Relaxed surfaces of SrPt3Cu2 (P6/mmm)

Miller indices refer to the conventional cell with roughly a = 5.5 Å, c = 4.1 Å. A slab's termination, or an adsorbate's site, needn't be the most stable one. Unless it was free, the lattice is the bulk crystal's, which may come from another functional.

A (10-12) slab (24 Cu, 36 Pt and 12 Sr atoms), relaxed in r2SCAN:
72
Lattice="10.2505 0 0 0 10.8494 0 0 0 26.6679" pbc="T T F"
Pt 5.026 0 7.765
Sr 0.253 0 7.976
Cu 8.862 3.105 8.398
Cu 8.862 7.744 8.398
Pt 2.986 1.378 8.734
Pt 2.986 9.472 8.734
Pt 2.857 4.114 8.786
Cu 7.952 5.425 8.816
Pt 2.857 6.736 8.786
Cu 7.149 0 8.981
Sr 5.873 2.801 9.538
Sr 5.873 8.049 9.538
Pt 0.814 2.648 9.575
Pt 0.814 8.201 9.575
Cu 4.61 0 10.215
Pt 8.865 1.341 10.345
Cu 4.349 5.425 10.289
Pt 8.865 9.509 10.345
Pt 8.928 4.049 10.678
Pt 8.928 6.8 10.678
Cu 3.074 2.766 10.877
Cu 3.074 8.083 10.877
Pt 6.711 5.425 11.299
Sr 1.513 5.425 11.432
Sr 1.745 0 11.452
Pt 6.798 0 11.535
Cu 0.191 2.598 12.073
Cu 0.191 8.251 12.073
Pt 4.598 1.342 12.402
Pt 4.642 4.06 12.438
Pt 4.642 6.79 12.438
Pt 4.598 9.507 12.402
Cu 9.122 0 12.596
Cu 8.858 5.425 12.831
Sr 7.582 2.631 13.334
Pt 2.457 2.718 13.334
Pt 2.457 8.131 13.334
Sr 7.582 8.218 13.334
Cu 6.306 5.425 13.837
Cu 6.043 0 14.072
Pt 0.272 4.06 14.229
Pt 0.272 6.79 14.229
Pt 0.316 1.342 14.266
Pt 0.316 9.507 14.266
Cu 4.723 2.598 14.595
Cu 4.723 8.251 14.595
Pt 8.367 0 15.133
Sr 3.169 0 15.216
Sr 3.401 5.425 15.236
Pt 8.453 5.425 15.369
Cu 1.84 2.766 15.791
Cu 1.84 8.083 15.791
Pt 6.237 4.049 15.99
Pt 6.237 6.8 15.99
Pt 6.3 1.341 16.323
Pt 6.3 9.509 16.323
Cu 0.565 5.425 16.379
Cu 0.304 0 16.453
Pt 4.1 2.648 17.093
Sr 9.291 2.801 17.13
Sr 9.291 8.049 17.13
Pt 4.1 8.201 17.093
Cu 8.015 0 17.687
Pt 1.928 1.378 17.934
Pt 2.057 4.114 17.882
Cu 7.213 5.425 17.852
Pt 2.057 6.736 17.882
Pt 1.928 9.472 17.934
Cu 6.302 3.105 18.27
Cu 6.302 7.744 18.27
Sr 4.661 0 18.692
Pt 10.139 0 18.903
